Relaxed structures from a DFT study of the reaction InCH3(g) → InCH3* (adsorption of a growth species) on clean Si(001)-2×1

They can include metastable forms and reference structures, such as a clean host or a free molecule. Learned potentials proposed many of the starting structures, and made any amorphous part.

A slab (CH35InSi112), relaxed in r2SCAN+rVV10 with the first 64 atoms held:
149
Lattice="15.3748 0 0 0 15.3748 0 0 0 27.5" pbc="T T F"
H 1.922 0.789 6
H 5.766 0.789 6
H 9.609 0.789 6
H 13.453 0.789 6
H 1.922 3.055 6
H 5.766 3.055 6
H 9.609 3.055 6
H 13.453 3.055 6
H 1.922 4.633 6
H 5.766 4.633 6
H 9.609 4.633 6
H 13.453 4.633 6
H 1.922 6.899 6
H 5.766 6.899 6
H 9.609 6.899 6
H 13.453 6.899 6
H 1.922 8.476 6
H 5.766 8.476 6
H 9.609 8.476 6
H 13.453 8.476 6
H 1.922 10.742 6
H 5.766 10.742 6
H 9.609 10.742 6
H 13.453 10.742 6
H 1.922 12.32 6
H 5.766 12.32 6
H 9.609 12.32 6
H 13.453 12.32 6
H 1.922 14.586 6
H 5.766 14.586 6
H 9.609 14.586 6
H 13.453 14.586 6
Si 1.922 1.922 6.968
Si 5.766 1.922 6.968
Si 9.609 1.922 6.968
Si 13.453 1.922 6.968
Si 1.922 5.766 6.968
Si 5.766 5.766 6.968
Si 9.609 5.766 6.968
Si 13.453 5.766 6.968
Si 1.922 9.609 6.968
Si 5.766 9.609 6.968
Si 9.609 9.609 6.968
Si 13.453 9.609 6.968
Si 1.922 13.453 6.968
Si 5.766 13.453 6.968
Si 9.609 13.453 6.968
Si 13.453 13.453 6.968
Si 0 1.922 8.327
Si 3.844 1.922 8.327
Si 7.687 1.922 8.327
Si 11.531 1.922 8.327
Si 0 5.766 8.327
Si 3.844 5.766 8.327
Si 7.687 5.766 8.327
Si 11.531 5.766 8.327
Si 0 9.609 8.327
Si 3.844 9.609 8.327
Si 7.687 9.609 8.327
Si 11.531 9.609 8.327
Si 0 13.453 8.327
Si 3.844 13.453 8.327
Si 7.687 13.453 8.327
Si 11.531 13.453 8.327
Si 3.914 -0.001 9.684
Si 3.866 3.843 9.685
Si 7.64 3.849 9.692
Si 11.551 3.848 9.689
Si 15.314 3.844 9.681
Si 3.901 7.686 9.678
Si 7.653 7.678 9.669
Si 11.588 7.686 9.678
Si 15.358 7.684 9.678
Si 3.856 11.533 9.683
Si 7.616 11.538 9.676
Si 11.541 11.532 9.688
Si 15.311 11.536 9.674
Si 7.688 15.371 9.698
Si 11.591 15.372 9.692
Si 15.354 15.372 9.694
Si 1.958 -0.001 10.94
Si 1.895 3.84 10.938
Si 1.949 7.688 10.938
Si 9.616 7.679 10.914
Si 1.885 11.534 10.937
Si 9.563 11.561 10.938
Si 9.594 3.858 10.969
Si 9.652 15.354 10.981
Si 5.746 3.839 11.142
Si 13.43 3.838 11.143
Si 5.786 7.686 11.132
Si 13.483 7.68 11.126
Si 5.732 11.54 11.135
Si 13.432 11.549 11.128
Si 5.803 15.369 11.145
Si 13.475 15.363 11.157
Si 9.537 9.603 12.188
Si 1.93 1.921 12.268
Si 9.622 1.926 12.281
Si 1.929 5.764 12.261
Si 9.631 5.801 12.297
Si 1.91 9.611 12.263
Si 9.644 13.438 12.335
Si 1.928 13.452 12.269
Si 5.766 5.766 12.544
Si 13.475 5.764 12.545
Si 5.749 9.611 12.526
Si 13.462 9.615 12.497
Si 5.778 1.918 12.552
Si 13.458 1.919 12.556
Si 5.787 13.45 12.56
Si 13.433 13.443 12.583
Si 11.372 9.611 13.59
Si 3.748 1.814 13.803
Si 11.438 1.801 13.82
Si 0.114 2.027 13.803
Si 7.809 2.007 13.803
Si 0.121 5.656 13.801
Si 7.789 5.666 13.814
Si 3.741 5.872 13.799
Si 11.47 5.851 13.828
Si 3.73 9.51 13.79
Si 0.09 9.72 13.798
Si 7.761 9.756 13.78
Si 0.106 13.349 13.797
Si 7.804 13.314 13.838
Si 3.75 13.56 13.802
Si 11.422 13.459 13.883
Si 2.861 3.841 14.538
Si 0.991 7.694 14.529
Si 8.585 7.732 14.51
Si 2.857 11.537 14.539
Si 8.684 15.342 14.542
Si 1 15.372 14.535
Si 10.553 3.826 14.556
Si 10.734 11.442 14.959
Si 10.875 7.798 15.068
Si 8.328 3.837 15.245
Si 3.217 7.694 15.249
Si 10.901 15.35 15.243
Si 3.224 -0.001 15.259
Si 0.636 3.842 15.264
Si 0.625 11.536 15.255
Si 8.309 11.495 15.311
In 11.869 9.824 16.659
H 14.48 9.621 17.337
C 13.582 9.303 17.87
H 13.596 8.227 18.031
H 13.534 9.827 18.824

A slab (CH35InSi112), relaxed in r2SCAN+rVV10 with the first 64 atoms held:
149
Lattice="15.3748 0 0 0 15.3748 0 0 0 27.5" pbc="T T F"
H 1.922 0.789 6
H 5.766 0.789 6
H 9.609 0.789 6
H 13.453 0.789 6
H 1.922 3.055 6
H 5.766 3.055 6
H 9.609 3.055 6
H 13.453 3.055 6
H 1.922 4.633 6
H 5.766 4.633 6
H 9.609 4.633 6
H 13.453 4.633 6
H 1.922 6.899 6
H 5.766 6.899 6
H 9.609 6.899 6
H 13.453 6.899 6
H 1.922 8.476 6
H 5.766 8.476 6
H 9.609 8.476 6
H 13.453 8.476 6
H 1.922 10.742 6
H 5.766 10.742 6
H 9.609 10.742 6
H 13.453 10.742 6
H 1.922 12.32 6
H 5.766 12.32 6
H 9.609 12.32 6
H 13.453 12.32 6
H 1.922 14.586 6
H 5.766 14.586 6
H 9.609 14.586 6
H 13.453 14.586 6
Si 1.922 1.922 6.968
Si 5.766 1.922 6.968
Si 9.609 1.922 6.968
Si 13.453 1.922 6.968
Si 1.922 5.766 6.968
Si 5.766 5.766 6.968
Si 9.609 5.766 6.968
Si 13.453 5.766 6.968
Si 1.922 9.609 6.968
Si 5.766 9.609 6.968
Si 9.609 9.609 6.968
Si 13.453 9.609 6.968
Si 1.922 13.453 6.968
Si 5.766 13.453 6.968
Si 9.609 13.453 6.968
Si 13.453 13.453 6.968
Si 0 1.922 8.327
Si 3.844 1.922 8.327
Si 7.687 1.922 8.327
Si 11.531 1.922 8.327
Si 0 5.766 8.327
Si 3.844 5.766 8.327
Si 7.687 5.766 8.327
Si 11.531 5.766 8.327
Si 0 9.609 8.327
Si 3.844 9.609 8.327
Si 7.687 9.609 8.327
Si 11.531 9.609 8.327
Si 0 13.453 8.327
Si 3.844 13.453 8.327
Si 7.687 13.453 8.327
Si 11.531 13.453 8.327
Si 3.903 0 9.681
Si 7.669 0.005 9.688
Si 11.581 0.005 9.693
Si 15.351 0 9.686
Si 3.858 3.84 9.677
Si 7.631 3.843 9.677
Si 11.568 3.835 9.671
Si 15.316 3.842 9.679
Si 3.905 7.693 9.674
Si 7.678 7.688 9.687
Si 11.604 7.694 9.676
Si 15.361 7.689 9.684
Si 3.863 11.528 9.692
Si 7.629 11.529 9.691
Si 11.532 11.528 9.699
Si 15.303 11.531 9.684
Si 1.895 3.844 10.939
Si 9.603 3.834 10.912
Si 1.957 7.69 10.938
Si 9.657 7.718 10.937
Si 1.885 11.53 10.939
Si 1.947 15.372 10.939
Si 9.625 0.013 10.968
Si 9.568 11.51 10.98
Si 5.735 3.837 11.123
Si 13.434 3.842 11.136
Si 5.786 7.707 11.125
Si 13.487 7.696 11.138
Si 13.416 11.526 11.147
Si 5.789 15.369 11.139
Si 13.474 15.371 11.146
Si 5.743 11.519 11.155
Si 9.678 5.759 12.185
Si 1.915 1.921 12.263
Si 9.585 1.956 12.295
Si 1.933 5.767 12.263
Si 1.917 9.609 12.27
Si 9.573 9.594 12.334
Si 1.916 13.451 12.268
Si 9.595 13.457 12.279
Si 5.744 1.921 12.539
Si 13.454 1.923 12.549
Si 5.755 5.772 12.492
Si 13.472 5.767 12.531
Si 5.785 9.599 12.579
Si 13.432 9.607 12.562
Si 5.76 13.45 12.551
Si 13.441 13.45 12.557
Si 7.844 5.768 13.587
Si 3.726 1.812 13.799
Si 11.426 1.821 13.811
Si 0.106 2.029 13.805
Si 7.747 2.008 13.827
Si 0.117 5.661 13.794
Si 3.755 5.88 13.796
Si 11.453 5.915 13.776
Si 3.739 9.505 13.796
Si 11.413 9.475 13.838
Si 0.096 9.717 13.803
Si 0.099 13.344 13.804
Si 7.778 13.332 13.817
Si 11.407 13.54 13.805
Si 3.732 13.559 13.802
Si 7.794 9.615 13.881
Si 2.864 3.851 14.529
Si 10.629 3.89 14.503
Si 0.988 7.692 14.539
Si 2.852 11.529 14.538
Si 10.525 11.501 14.54
Si 0.99 15.372 14.536
Si 8.659 15.357 14.556
Si 8.479 7.597 14.958
Si 8.34 3.955 15.067
Si 8.308 11.506 15.242
Si 10.883 15.37 15.245
Si 3.214 -0.001 15.263
Si 0.641 3.849 15.256
Si 3.219 7.694 15.256
Si 10.902 7.654 15.306
Si 0.628 11.53 15.26
In 7.344 5.978 16.656
H 4.77 6.037 17.516
H 5.445 4.404 17.812
C 5.632 5.474 17.877
H 5.835 5.752 18.911
